Relaxed structures: Re(0001) on MoC(10−11) (tungsten carbide structure)

The metal film is strained to fit the substrate, and the learned potential PET-MAD placed it. DFT then relaxed the substrate's upper half and the film's two nearest planes, with the rest of the film rigid.

The interface (30 C, 30 Mo and 40 Re atoms), relaxed in r2SCAN+rVV10:
100
Lattice="-5.0894 2.7121 0 -3.917 -10.8484 0 0 0 27.5848" pbc="T T F"
C -8.002 -7.75 5.5
C -3.957 -7.75 5.5
C -5 -5.038 5.5
C -6.044 -2.326 5.5
C -1.998 -2.326 5.5
C -3.042 0.386 5.5
Mo -4.791 -9.629 5.747
Mo -5.835 -6.916 5.747
Mo -6.878 -4.204 5.747
Mo -2.832 -4.204 5.747
Mo -3.876 -1.492 5.747
Mo -4.92 1.22 5.747
C -5.784 -8.454 7.317
C -6.828 -5.742 7.317
C -2.782 -5.742 7.317
C -3.826 -3.03 7.317
C -4.869 -0.317 7.317
C -0.824 -0.317 7.317
Mo -7.829 -7.683 7.6
Mo -3.783 -7.683 7.6
Mo -4.826 -4.971 7.6
Mo -5.87 -2.259 7.6
Mo -1.824 -2.259 7.6
Mo -2.868 0.453 7.6
C -3.724 -9.217 9.179
C -4.767 -6.505 9.179
C -5.811 -3.793 9.179
C -1.765 -3.793 9.179
C -2.809 -1.081 9.179
C -3.853 1.631 9.179
Mo -5.742 -8.432 9.494
Mo -6.781 -5.722 9.487
Mo -2.729 -5.723 9.483
Mo -3.771 -3.008 9.486
Mo -4.818 -0.295 9.492
Mo -0.778 -0.297 9.492
C -2.673 -7.252 11.036
C -3.7 -4.546 11.017
C -1.786 0.882 11.044
C -6.741 -7.251 11.055
C -4.764 -1.837 11.052
C -0.725 -1.842 11.055
Mo -3.677 -9.183 11.376
Mo -4.701 -6.481 11.366
Mo -5.726 -3.773 11.375
Mo -1.674 -3.769 11.38
Mo -2.746 -1.051 11.368
Mo -3.813 1.667 11.395
C -8.743 -7.961 12.989
C -4.65 -7.961 12.999
C -5.631 -5.274 12.987
C -6.687 -2.635 13.007
C -2.708 -2.627 13.022
C -3.74 0.091 13.042
Mo -3.601 -4.578 13.136
Mo -5.69 -9.862 13.199
Mo -6.681 -7.212 13.219
Mo -7.68 -4.615 13.196
Mo -4.681 -1.811 13.207
Mo -0.729 -1.71 13.228
Re -5.293 -4.907 15.126
Re -3.013 -0.663 15.055
Re -4.777 -7.744 15.164
Re -2.929 -3.268 15.306
Re -2.765 -6.01 15.378
Re -4.534 -10.43 15.475
Re -7.195 -8.925 15.482
Re -7.526 -6.174 15.542
Re -5.557 -2.266 15.576
Re -5.524 0.353 15.599
Re -6.491 -7.509 17.548
Re -4.261 -6.151 17.461
Re -6.739 -4.736 17.549
Re -2.359 0.601 17.516
Re -4.004 -8.819 17.614
Re -4.427 -3.471 17.55
Re -2.13 -2.057 17.572
Re -1.955 -4.731 17.666
Re -4.603 -0.756 17.656
Re -4.89 2.014 17.666
Re -4.686 -10.275 19.821
Re -7.231 -8.919 19.821
Re -4.921 -7.563 19.821
Re -7.466 -6.207 19.821
Re -2.611 -6.207 19.821
Re -5.155 -4.851 19.821
Re -2.845 -3.495 19.821
Re -5.39 -2.139 19.821
Re -3.08 -0.783 19.821
Re -5.624 0.573 19.821
Re -3.995 -8.919 22.046
Re -6.539 -7.563 22.046
Re -4.229 -6.207 22.046
Re -6.774 -4.851 22.046
Re -1.919 -4.851 22.046
Re -4.464 -3.495 22.046
Re -2.153 -2.139 22.046
Re -4.698 -0.783 22.046
Re -2.388 0.573 22.046
Re -4.933 1.929 22.046

The substrate's slab alone (30 C and 30 Mo atoms), relaxed in r2SCAN+rVV10:
60
Lattice="-5.0894 2.7121 0 -3.917 -10.8484 0 0 0 27.5848" pbc="T T F"
C -8.002 -7.75 5.5
C -3.957 -7.75 5.5
C -5 -5.038 5.5
C -6.044 -2.326 5.5
C -1.998 -2.326 5.5
C -3.042 0.386 5.5
Mo -4.791 -9.629 5.747
Mo -5.835 -6.916 5.747
Mo -6.878 -4.204 5.747
Mo -2.832 -4.204 5.747
Mo -3.876 -1.492 5.747
Mo -4.92 1.22 5.747
C -5.784 -8.454 7.317
C -6.828 -5.742 7.317
C -2.782 -5.742 7.317
C -3.826 -3.03 7.317
C -4.869 -0.317 7.317
C -0.824 -0.317 7.317
Mo -7.829 -7.683 7.6
Mo -3.783 -7.683 7.6
Mo -4.826 -4.971 7.6
Mo -5.87 -2.259 7.6
Mo -1.824 -2.259 7.6
Mo -2.868 0.453 7.6
C -3.724 -9.217 9.179
C -4.767 -6.505 9.179
C -5.811 -3.793 9.179
C -1.765 -3.793 9.179
C -2.809 -1.081 9.179
C -3.853 1.631 9.179
Mo -5.727 -8.432 9.493
Mo -6.771 -5.72 9.493
Mo -2.725 -5.72 9.493
Mo -3.769 -3.007 9.493
Mo -4.812 -0.295 9.493
Mo -0.767 -0.295 9.493
C -6.719 -7.256 11.086
C -2.673 -7.256 11.086
C -3.717 -4.544 11.086
C -4.76 -1.832 11.086
C -0.715 -1.832 11.086
C -1.758 0.88 11.086
Mo -3.659 -9.193 11.363
Mo -4.703 -6.48 11.363
Mo -5.746 -3.768 11.363
Mo -1.701 -3.768 11.363
Mo -2.744 -1.056 11.363
Mo -3.788 1.656 11.363
C -8.696 -8.018 12.939
C -4.651 -8.018 12.939
C -5.694 -5.306 12.939
C -6.738 -2.594 12.939
C -2.692 -2.594 12.939
C -3.736 0.118 12.939
Mo -5.601 -9.94 13.156
Mo -6.644 -7.228 13.156
Mo -7.688 -4.516 13.156
Mo -3.642 -4.516 13.156
Mo -4.686 -1.804 13.156
Mo -5.729 0.909 13.156

The strained film alone (40 Re atoms), relaxed in r2SCAN+rVV10:
40
Lattice="-5.0894 2.7121 0 -3.917 -10.8484 0 0 0 27.5848" pbc="T T F"
Re -4.759 -10.311 15.499
Re -7.304 -8.955 15.499
Re -4.994 -7.599 15.499
Re -7.539 -6.243 15.499
Re -2.684 -6.243 15.499
Re -5.228 -4.887 15.499
Re -2.918 -3.531 15.499
Re -5.463 -2.175 15.499
Re -3.153 -0.819 15.499
Re -5.697 0.537 15.499
Re -4.07 -8.934 17.59
Re -6.614 -7.578 17.59
Re -4.304 -6.222 17.59
Re -6.849 -4.866 17.59
Re -1.994 -4.866 17.59
Re -4.539 -3.51 17.59
Re -2.229 -2.154 17.59
Re -4.773 -0.798 17.59
Re -2.463 0.558 17.59
Re -5.008 1.915 17.59
Re -4.784 -10.337 19.871
Re -7.329 -8.981 19.871
Re -5.018 -7.625 19.871
Re -7.563 -6.269 19.871
Re -2.708 -6.269 19.871
Re -5.253 -4.913 19.871
Re -2.943 -3.557 19.871
Re -5.487 -2.201 19.871
Re -3.177 -0.844 19.871
Re -5.722 0.512 19.871
Re -4.092 -8.981 22.096
Re -6.637 -7.625 22.096
Re -4.327 -6.269 22.096
Re -6.871 -4.913 22.096
Re -2.016 -4.913 22.096
Re -4.561 -3.556 22.096
Re -2.251 -2.2 22.096
Re -4.796 -0.844 22.096
Re -2.485 0.512 22.096
Re -5.03 1.868 22.096
